Relaxed point defects in GaAlN2 (Pna21)

Each is one defect in a periodic cell, named by the atoms that it adds and removes. Nearby atoms may have rearranged, and its site needn't be the most stable one. Unless it was free, the lattice is the bulk crystal's, which may come from another functional.

One interstitial H atom (Al8Ga8HN16, net moment 1 μB), relaxed in r2SCAN with the lattice free:
33
Lattice="-5.4468 -0.0054 -5.2087 -0.0054 -6.2811 5.2077 -10.9124 -12.5646 10.4241" pbc="T T T"
N -5.93 -3.952 -0.684
N -3.242 -2.346 -0.604
Ga -5.003 -5.537 0.019
N -7.744 -6.992 1.804
N -2.238 -4.04 1.874
N -4.983 -5.48 2.004
Ga -8.66 -8.667 2.235
Ga -5.974 -7.063 2.626
Al -3.197 -5.483 2.62
H -8.683 -8.626 4.041
N -11.312 -10.177 4.533
N -3.18 -5.516 4.524
N -5.989 -7.097 4.605
Al -5.078 -8.665 5.137
N -8.677 -8.633 5.116
Al -2.29 -7.064 5.129
Ga -10.455 -11.798 5.23
Ga -7.708 -10.294 5.348
N -5.13 -8.7 7.02
N -16.011 -14.98 7.241
N -13.208 -13.305 7.248
N -10.436 -11.768 7.217
N -7.707 -10.298 7.313
Ga -14.127 -14.946 7.821
Ga -11.352 -13.388 7.84
Al -8.652 -11.838 7.834
Al -5.898 -10.22 7.831
N -8.637 -11.887 9.742
N -11.384 -13.432 9.818
Ga -13.179 -16.549 10.339
Al -10.54 -14.947 10.559
Al -7.728 -13.322 10.567
Al -11.416 -16.54 13.041
